Relaxed point defects in Nb10C7 (C2/m)

Each is one defect in a periodic cell, named by the atoms that it adds and removes. Nearby atoms may have rearranged, and its site needn't be the most stable one. Unless it was free, the lattice is the bulk crystal's, which may come from another functional.

One interstitial Be atom (BeC28Nb40), relaxed in r2SCAN with the lattice free:
69
Lattice="-4.5816 7.8451 5.1779 4.5816 7.8451 -5.1779 -1.7918 0 -10.353" pbc="T T T"
C 1.897 6.254 -12.939
C 1.897 9.43 -12.939
Nb 0.043 6.247 -11.614
Nb 2.706 7.842 -11.579
Nb 0.043 9.436 -11.614
C 0.976 7.842 -10.354
C -1.758 6.263 -10.349
C -1.758 9.42 -10.349
Nb -0.83 1.591 -9.086
Nb 1.9 6.211 -9.105
Nb -0.754 7.842 -9.139
Nb 1.9 9.473 -9.105
Nb -0.83 14.093 -9.086
Nb -0.934 4.766 -8.958
Nb -0.934 10.918 -8.958
C 0.054 3.123 -7.76
C -2.684 4.712 -7.761
C 0.042 6.244 -7.761
Be 2.793 7.842 -7.762
C 0.042 9.44 -7.761
C -2.684 10.971 -7.761
C 0.054 12.56 -7.76
Nb -1.7 3.064 -6.571
Nb -4.435 4.766 -6.564
Nb 1.027 4.751 -6.561
Nb -4.435 10.918 -6.564
Nb 1.027 10.933 -6.561
Nb -1.7 12.62 -6.571
Nb -1.786 6.231 -6.41
Nb -4.614 7.842 -6.383
Nb 0.85 7.842 -6.394
Nb -1.786 9.453 -6.41
C -0.862 1.587 -5.177
C -3.61 6.263 -5.173
C 1.867 6.252 -5.169
C -6.344 7.842 -5.168
C -0.891 7.842 -5.165
C -3.61 9.42 -5.173
C 1.867 9.432 -5.169
C -0.862 14.097 -5.177
Nb 0.052 6.247 -3.929
Nb -2.612 7.842 -3.945
Nb 2.881 7.842 -3.946
Nb 0.052 9.436 -3.929
Nb -0.022 3.087 -3.786
Nb -2.767 4.788 -3.775
Nb -2.767 10.895 -3.775
Nb -0.022 12.596 -3.786
C -1.788 3.152 -2.585
C 0.951 4.715 -2.587
C -1.788 6.258 -2.585
C -1.788 9.426 -2.585
C 0.951 10.968 -2.587
C -1.788 12.531 -2.585
Nb -0.809 4.788 -1.394
Nb -0.809 10.895 -1.394
Nb -0.895 1.628 -1.242
Nb -3.628 6.247 -1.24
Nb -0.965 7.842 -1.224
Nb -3.628 9.436 -1.24
Nb -0.895 14.056 -1.242
C -2.685 7.842 -0.004
Nb -1.79 6.231 1.241
Nb -4.427 7.842 1.225
Nb -1.79 9.453 1.241
Nb -1.877 3.064 1.402
Nb -1.877 12.62 1.402
C -3.619 6.244 2.592
C -3.619 9.44 2.592
